Relaxed structures: P63/mmc C(0001) on I4/mmm WSi2(101)

8 cells of C(0001) on 3 of WSi2(101), with [5-1-40] along [1-3-1]; the film is strained by −0.9% and −2.2% in the plane and +0.2% along its normal. The learned potential PET-MAD placed the film on the substrate, for up to three pairs of terminations. DFT then relaxed up to 6 Å on each side of the interface, with the rest of the substrate held and the rest of the film rigid, and the same atoms of each slab alone.

The interface (C64Si24W12), relaxed in r2SCAN+rVV10:
100
Lattice="4.8054 4.2138 0 -4.8054 4.2138 0 0 0 38.4" pbc="T T F"
Si -1.598 3.053 7.016
Si 1.606 3.053 7.016
Si 0.004 7.267 7.016
W -3.201 4.827 7.96
W 0.003 4.827 7.96
W 3.206 4.827 7.96
Si 0.003 2.4 8.856
Si -1.599 6.614 8.856
Si 1.605 6.614 8.856
Si -1.6 4.21 9.848
Si 1.604 4.21 9.848
Si 0.002 8.424 9.848
W -1.602 1.793 10.878
W 1.602 1.793 10.878
W 0 6.007 10.878
Si -3.203 3.591 11.838
Si 0.001 3.591 11.838
Si 3.204 3.591 11.838
Si 0.001 1.187 12.839
Si -1.601 5.401 12.839
Si 1.602 5.401 12.839
W -1.601 2.988 13.805
W 1.603 2.988 13.805
W 0.001 7.202 13.806
Si -3.203 4.791 14.827
Si 0.001 4.79 14.827
Si 3.204 4.79 14.827
Si 0 2.378 15.835
Si -1.6 6.592 15.836
Si 1.602 6.592 15.836
W -1.602 4.151 16.711
W 1.603 4.151 16.711
W 0.001 8.365 16.713
Si -1.602 1.705 17.671
Si 1.603 1.706 17.67
Si 0 5.917 17.672
C 0.107 0.93 21.049
C -1.094 1.635 21.045
C 1.307 1.635 21.045
C -1.094 3.038 21.044
C 1.309 3.038 21.046
C -2.295 3.742 21.046
C 0.108 3.741 21.044
C 2.51 3.743 21.046
C -2.297 5.145 21.048
C 0.106 5.143 21.038
C 2.509 5.145 21.046
C -1.095 5.849 21.041
C 1.308 5.848 21.038
C -1.095 7.251 21.043
C 1.31 7.25 21.039
C 0.108 7.955 21.04
C 0.113 0.849 24.372
C -2.29 2.25 24.375
C 0.113 2.251 24.375
C 2.515 2.251 24.374
C -1.089 2.956 24.372
C 1.314 2.957 24.374
C -3.493 4.356 24.372
C -1.088 4.359 24.374
C 1.314 4.359 24.373
C 3.717 4.359 24.373
C -2.291 5.062 24.372
C 0.114 5.063 24.372
C 2.515 5.062 24.372
C 0.113 6.465 24.374
C -1.088 7.17 24.372
C 1.314 7.168 24.373
C 0.116 0.906 27.681
C -1.085 1.611 27.682
C 1.317 1.611 27.682
C -1.085 3.013 27.681
C 1.317 3.013 27.681
C -2.287 3.718 27.682
C 0.116 3.718 27.682
C 2.519 3.718 27.682
C -2.287 5.12 27.681
C 0.116 5.12 27.681
C 2.519 5.12 27.681
C -1.085 5.824 27.682
C 1.317 5.824 27.682
C -1.085 7.227 27.681
C 1.318 7.227 27.681
C 0.116 7.931 27.682
C 0.092 0.91 31.215
C -2.311 2.311 31.214
C 0.092 2.311 31.214
C 2.494 2.311 31.214
C -1.11 3.017 31.215
C 1.293 3.017 31.215
C -3.512 4.418 31.214
C -1.11 4.418 31.214
C 1.293 4.418 31.214
C 3.696 4.418 31.214
C -2.311 5.124 31.215
C 0.092 5.124 31.215
C 2.494 5.124 31.215
C 0.092 6.525 31.214
C -1.11 7.231 31.215
C 1.293 7.23 31.215

The strained slab of P63/mmc C(0001) alone (C64), relaxed in r2SCAN+rVV10:
64
Lattice="4.8054 4.2138 0 -4.8054 4.2138 0 0 0 24" pbc="T T F"
C 0.111 0.928 6.988
C -1.089 1.632 6.99
C 1.314 1.631 6.984
C -1.092 3.035 6.983
C 1.315 3.035 6.989
C -2.292 3.738 6.989
C 0.11 3.737 6.985
C 2.518 3.739 6.988
C -2.291 5.139 6.984
C 0.11 5.139 6.988
C 2.515 5.141 6.985
C -1.09 5.844 6.989
C 1.312 5.844 6.984
C -1.088 7.247 6.983
C 1.311 7.248 6.99
C 0.111 7.954 6.984
C 0.171 0.88 10.355
C -2.235 2.282 10.354
C 0.171 2.282 10.354
C 2.571 2.282 10.354
C -1.031 2.985 10.355
C 1.371 2.989 10.355
C -3.435 4.39 10.354
C -1.031 4.388 10.354
C 1.371 4.391 10.354
C 3.773 4.389 10.354
C -2.232 5.093 10.356
C 0.168 5.094 10.356
C 2.572 5.093 10.355
C 0.17 6.498 10.354
C -1.033 7.199 10.356
C 1.371 7.202 10.355
C 0.175 0.929 13.735
C -1.026 1.634 13.736
C 1.376 1.634 13.736
C -3.429 3.036 13.735
C -1.026 3.036 13.735
C 1.377 3.036 13.735
C -2.228 3.741 13.736
C 0.175 3.741 13.736
C 2.578 3.741 13.736
C -2.227 5.143 13.735
C 0.175 5.143 13.735
C 2.578 5.143 13.735
C -1.026 5.847 13.736
C 1.376 5.847 13.736
C -1.026 7.25 13.735
C 0.175 7.954 13.736
C 0.151 0.933 17.269
C -2.252 2.334 17.268
C 0.151 2.334 17.268
C 2.553 2.334 17.268
C -3.453 3.04 17.269
C -1.051 3.04 17.269
C 1.352 3.04 17.269
C -3.453 4.441 17.268
C -1.051 4.441 17.268
C 1.352 4.441 17.268
C 3.755 4.441 17.268
C -2.252 5.147 17.269
C 0.151 5.147 17.269
C 2.553 5.147 17.269
C 0.151 6.548 17.268
C -1.051 7.254 17.269
